Relaxed structures from a DFT study of RhCl(PF3) adsorbed on Rh(111) precovered with 6.0 N per nm²

They can include metastable forms and reference structures, such as a clean host or a free molecule. Learned potentials proposed many of the starting structures, and made any amorphous part.

A slab (ClF3N6PRh65), relaxed in rev-vdW-DF2 with the first 32 atoms held:
76
Lattice="10.7803 0 0 -5.3901 9.336 0 0 0 25" pbc="T T F"
Rh 0 1.556 6
Rh 2.695 1.556 6
Rh 5.39 1.556 6
Rh 8.085 1.556 6
Rh -1.347 3.89 6
Rh 1.347 3.89 6
Rh 4.043 3.89 6
Rh 6.738 3.89 6
Rh -2.695 6.224 6
Rh 0 6.224 6
Rh 2.695 6.224 6
Rh 5.39 6.224 6
Rh -4.043 8.558 6
Rh -1.348 8.558 6
Rh 1.348 8.558 6
Rh 4.043 8.558 6
Rh 1.347 0.778 8.2
Rh 4.043 0.778 8.2
Rh 6.738 0.778 8.2
Rh 9.433 0.778 8.2
Rh 0 3.112 8.2
Rh 2.695 3.112 8.2
Rh 5.39 3.112 8.2
Rh 8.085 3.112 8.2
Rh -1.347 5.446 8.2
Rh 1.347 5.446 8.2
Rh 4.043 5.446 8.2
Rh 6.738 5.446 8.2
Rh -2.695 7.78 8.2
Rh 0 7.78 8.2
Rh 2.695 7.78 8.2
Rh 5.39 7.78 8.2
Rh 5.383 0.01 10.33
Rh 1.363 2.337 10.346
Rh -0.009 4.667 10.343
Rh 8.079 4.674 10.32
Rh 4.037 7.005 10.347
Rh 5.39 9.33 10.349
Rh 2.705 0.004 10.379
Rh 4.032 2.325 10.358
Rh 6.741 2.324 10.432
Rh 9.405 2.333 10.372
Rh 2.698 4.66 10.377
Rh 5.396 4.671 10.375
Rh -1.342 6.996 10.372
Rh 1.347 7.008 10.374
Rh 6.732 7.004 10.374
Rh 2.694 9.334 10.386
Rh 0.007 1.617 12.509
Rh -1.344 3.866 12.578
Rh 1.305 3.935 12.635
Rh 4.077 3.913 12.604
Rh 6.725 3.911 12.595
Rh 0.023 6.209 12.643
Rh 5.412 6.243 12.582
Rh -2.683 6.286 12.622
Rh -1.333 8.498 12.608
Rh -3.979 8.578 12.621
Rh 1.38 8.571 12.58
Rh 8.119 1.54 12.652
Rh 5.386 1.563 12.716
Rh 4.053 8.592 12.659
Rh 2.686 6.209 12.796
Rh 2.651 1.602 12.851
N -2.678 4.676 13.644
N 4.142 7.023 13.732
N 0.027 9.189 13.698
N 4.052 2.489 13.793
N 1.254 5.399 13.831
N 1.162 0.703 13.851
Rh 10.332 0.681 14.889
Cl 8.099 1.397 15.043
F 6.132 7.415 16.309
P 5.114 8.596 16.521
F 3.858 7.757 16.952
F -5.185 9.058 17.949

A slab (ClF3N6PRh65), relaxed in rev-vdW-DF2 with the first 32 atoms held:
76
Lattice="10.7803 0 0 -5.3901 9.336 0 0 0 25" pbc="T T F"
Rh 0 1.556 6
Rh 2.695 1.556 6
Rh 5.39 1.556 6
Rh 8.085 1.556 6
Rh -1.347 3.89 6
Rh 1.347 3.89 6
Rh 4.043 3.89 6
Rh 6.738 3.89 6
Rh -2.695 6.224 6
Rh 0 6.224 6
Rh 2.695 6.224 6
Rh 5.39 6.224 6
Rh -4.043 8.558 6
Rh -1.348 8.558 6
Rh 1.348 8.558 6
Rh 4.043 8.558 6
Rh 1.347 0.778 8.2
Rh 4.043 0.778 8.2
Rh 6.738 0.778 8.2
Rh 9.433 0.778 8.2
Rh 0 3.112 8.2
Rh 2.695 3.112 8.2
Rh 5.39 3.112 8.2
Rh 8.085 3.112 8.2
Rh -1.347 5.446 8.2
Rh 1.347 5.446 8.2
Rh 4.043 5.446 8.2
Rh 6.738 5.446 8.2
Rh -2.695 7.78 8.2
Rh 0 7.78 8.2
Rh 2.695 7.78 8.2
Rh 5.39 7.78 8.2
Rh 5.385 0.013 10.325
Rh 4.038 2.33 10.347
Rh -2.697 4.675 10.323
Rh -0.008 4.664 10.343
Rh 4.041 6.997 10.331
Rh 2.707 0.009 10.372
Rh 1.344 2.327 10.366
Rh 6.744 2.319 10.424
Rh 9.417 2.328 10.386
Rh 2.695 4.659 10.375
Rh 5.404 4.669 10.381
Rh -4.041 7.006 10.375
Rh -1.34 7.003 10.367
Rh 1.346 7.005 10.371
Rh 2.695 9.333 10.363
Rh 5.395 9.326 10.357
Rh 8.156 1.487 12.643
Rh 0.008 1.578 12.648
Rh -1.348 3.876 12.578
Rh 1.301 3.938 12.632
Rh 4.077 3.927 12.591
Rh 6.722 3.926 12.571
Rh 0.023 6.211 12.636
Rh 5.427 6.249 12.598
Rh -2.68 6.31 12.614
Rh -1.332 8.502 12.606
Rh -3.988 8.588 12.645
Rh 1.374 8.57 12.562
Rh 4.04 8.561 12.588
Rh 5.391 1.566 12.721
Rh 2.666 1.608 12.806
Rh 2.687 6.204 12.806
N -2.659 4.745 13.734
N 4.149 7.062 13.72
N 0.026 9.188 13.696
N 1.255 0.74 13.806
N 4.05 2.504 13.775
N 1.25 5.399 13.831
Rh 7.943 3.221 14.848
Cl 8.293 0.925 15.036
F 5.566 4.937 16.111
P 6.549 3.748 16.414
F 5.503 2.678 16.886
F 7.063 4.221 17.824

A slab (ClF3N6PRh65), relaxed in rev-vdW-DF2 with the first 32 atoms held:
76
Lattice="10.7803 0 0 -5.3901 9.336 0 0 0 25" pbc="T T F"
Rh 0 1.556 6
Rh 2.695 1.556 6
Rh 5.39 1.556 6
Rh 8.085 1.556 6
Rh -1.347 3.89 6
Rh 1.347 3.89 6
Rh 4.043 3.89 6
Rh 6.738 3.89 6
Rh -2.695 6.224 6
Rh 0 6.224 6
Rh 2.695 6.224 6
Rh 5.39 6.224 6
Rh -4.043 8.558 6
Rh -1.348 8.558 6
Rh 1.348 8.558 6
Rh 4.043 8.558 6
Rh 1.347 0.778 8.2
Rh 4.043 0.778 8.2
Rh 6.738 0.778 8.2
Rh 9.433 0.778 8.2
Rh 0 3.112 8.2
Rh 2.695 3.112 8.2
Rh 5.39 3.112 8.2
Rh 8.085 3.112 8.2
Rh -1.347 5.446 8.2
Rh 1.347 5.446 8.2
Rh 4.043 5.446 8.2
Rh 6.738 5.446 8.2
Rh -2.695 7.78 8.2
Rh 0 7.78 8.2
Rh 2.695 7.78 8.2
Rh 5.39 7.78 8.2
Rh 5.388 -0.001 10.309
Rh 4.026 2.337 10.346
Rh -0.004 4.662 10.344
Rh 8.073 4.67 10.34
Rh 4.038 7.002 10.335
Rh 2.704 0.01 10.379
Rh 8.087 0.009 10.372
Rh 1.345 2.323 10.375
Rh 6.743 2.334 10.405
Rh 9.417 2.333 10.386
Rh 2.698 4.664 10.378
Rh 5.393 4.677 10.382
Rh -4.045 7.005 10.373
Rh -1.34 6.995 10.364
Rh 1.351 7.004 10.368
Rh -5.384 9.327 10.359
Rh 5.386 1.511 12.567
Rh 8.155 1.535 12.648
Rh -1.318 3.866 12.582
Rh 1.318 3.936 12.641
Rh 4.08 3.923 12.575
Rh 0.04 6.216 12.635
Rh -2.675 6.305 12.599
Rh 5.421 6.268 12.595
Rh -1.337 8.5 12.604
Rh 1.388 8.573 12.56
Rh 4.035 8.602 12.596
Rh 0.017 1.571 12.656
Rh 6.735 3.917 12.654
Rh -3.982 8.614 12.656
Rh 2.701 6.212 12.82
Rh 2.687 1.632 12.892
N -2.623 4.727 13.636
N 4.154 7.103 13.716
N 0.037 9.201 13.682
N 1.261 0.759 13.841
N 1.261 5.402 13.833
N 4.184 2.538 13.854
Rh 5.816 2.574 14.881
Cl 8.022 1.73 15.034
F 4.721 5.193 16.326
P 5.725 3.998 16.508
F 7.012 4.82 16.875
F 5.3 3.554 17.957

A slab (ClF3N6PRh65), relaxed in rev-vdW-DF2 with the first 32 atoms held:
76
Lattice="10.7803 0 0 -5.3901 9.336 0 0 0 25" pbc="T T F"
Rh 0 1.556 6
Rh 2.695 1.556 6
Rh 5.39 1.556 6
Rh 8.085 1.556 6
Rh -1.347 3.89 6
Rh 1.347 3.89 6
Rh 4.043 3.89 6
Rh 6.738 3.89 6
Rh -2.695 6.224 6
Rh 0 6.224 6
Rh 2.695 6.224 6
Rh 5.39 6.224 6
Rh -4.043 8.558 6
Rh -1.348 8.558 6
Rh 1.348 8.558 6
Rh 4.043 8.558 6
Rh 1.347 0.778 8.2
Rh 4.043 0.778 8.2
Rh 6.738 0.778 8.2
Rh 9.433 0.778 8.2
Rh 0 3.112 8.2
Rh 2.695 3.112 8.2
Rh 5.39 3.112 8.2
Rh 8.085 3.112 8.2
Rh -1.347 5.446 8.2
Rh 1.347 5.446 8.2
Rh 4.043 5.446 8.2
Rh 6.738 5.446 8.2
Rh -2.695 7.78 8.2
Rh 0 7.78 8.2
Rh 2.695 7.78 8.2
Rh 5.39 7.78 8.2
Rh -0.003 0.003 10.348
Rh 8.086 0.005 10.319
Rh 4.038 2.331 10.344
Rh 2.698 4.657 10.327
Rh -1.357 7.003 10.334
Rh 5.395 0.01 10.379
Rh 1.362 2.341 10.372
Rh 6.735 2.335 10.366
Rh 9.43 2.329 10.371
Rh -2.689 4.663 10.39
Rh -0.015 4.666 10.379
Rh 5.383 4.657 10.367
Rh 1.349 7 10.386
Rh 4.037 6.991 10.366
Rh 6.736 6.996 10.364
Rh -2.69 9.331 10.388
Rh 0.061 1.582 12.623
Rh 5.442 1.566 12.583
Rh 8.111 1.594 12.602
Rh 1.3 3.947 12.614
Rh 6.763 3.919 12.64
Rh 0.025 6.247 12.561
Rh 5.438 6.249 12.632
Rh 2.727 6.258 12.585
Rh 4.071 8.516 12.599
Rh -4.079 8.607 12.64
Rh -1.293 8.572 12.59
Rh 1.359 8.575 12.598
Rh -1.299 3.783 12.676
Rh 4.019 3.876 12.699
Rh 2.715 1.511 12.825
Rh -2.703 6.238 12.77
N 8.117 0.003 13.654
N 2.588 4.767 13.707
N 1.255 0.737 13.832
N 4.193 2.27 13.771
N 6.655 5.404 13.82
N -1.252 7.117 13.806
Rh -1.069 5.585 14.915
Cl -1.383 3.281 15.056
F 1.466 7.13 16.063
P 0.413 6.019 16.42
F 1.396 4.885 16.878
F -0.016 6.55 17.838

A slab (ClF3N6PRh65), relaxed in rev-vdW-DF2 with the first 32 atoms held:
76
Lattice="10.7803 0 0 -5.3901 9.336 0 0 0 25" pbc="T T F"
Rh 0 1.556 6
Rh 2.695 1.556 6
Rh 5.39 1.556 6
Rh 8.085 1.556 6
Rh -1.347 3.89 6
Rh 1.347 3.89 6
Rh 4.043 3.89 6
Rh 6.738 3.89 6
Rh -2.695 6.224 6
Rh 0 6.224 6
Rh 2.695 6.224 6
Rh 5.39 6.224 6
Rh -4.043 8.558 6
Rh -1.348 8.558 6
Rh 1.348 8.558 6
Rh 4.043 8.558 6
Rh 1.347 0.778 8.2
Rh 4.043 0.778 8.2
Rh 6.738 0.778 8.2
Rh 9.433 0.778 8.2
Rh 0 3.112 8.2
Rh 2.695 3.112 8.2
Rh 5.39 3.112 8.2
Rh 8.085 3.112 8.2
Rh -1.347 5.446 8.2
Rh 1.347 5.446 8.2
Rh 4.043 5.446 8.2
Rh 6.738 5.446 8.2
Rh -2.695 7.78 8.2
Rh 0 7.78 8.2
Rh 2.695 7.78 8.2
Rh 5.39 7.78 8.2
Rh 1.361 2.338 10.349
Rh 4.025 2.33 10.345
Rh -2.69 4.686 10.333
Rh 4.04 7.001 10.349
Rh 5.389 9.333 10.339
Rh 6.744 2.343 10.39
Rh 9.402 2.341 10.37
Rh -0.006 4.675 10.362
Rh 2.699 4.658 10.374
Rh 5.394 4.677 10.372
Rh -4.038 7.002 10.389
Rh -1.345 6.993 10.356
Rh 1.351 7.004 10.399
Rh -2.699 9.33 10.375
Rh -0.003 9.333 10.351
Rh 2.701 9.33 10.371
Rh -0.01 1.619 12.508
Rh 1.349 8.644 12.515
Rh 5.432 1.545 12.609
Rh 8.083 1.52 12.646
Rh -1.36 3.849 12.59
Rh 1.293 3.921 12.626
Rh 4.076 3.883 12.604
Rh 6.705 3.895 12.584
Rh 5.406 6.238 12.582
Rh -4.028 8.607 12.607
Rh -1.313 8.63 12.581
Rh 4.037 8.595 12.646
Rh -2.682 6.253 12.739
Rh 2.656 1.583 12.841
Rh 2.691 6.204 12.792
Rh 0.031 6.277 12.817
N 4.157 2.385 13.732
N 8.061 4.541 13.691
N 4.139 7.038 13.723
N -1.35 7.216 13.77
N 1.146 0.725 13.853
N 1.345 5.328 13.853
Rh 10.3 0.65 14.877
Cl 8.021 1.249 15.03
F 6.151 7.397 16.274
P 5.121 8.563 16.503
F 3.881 7.707 16.951
F -5.164 9.029 17.925
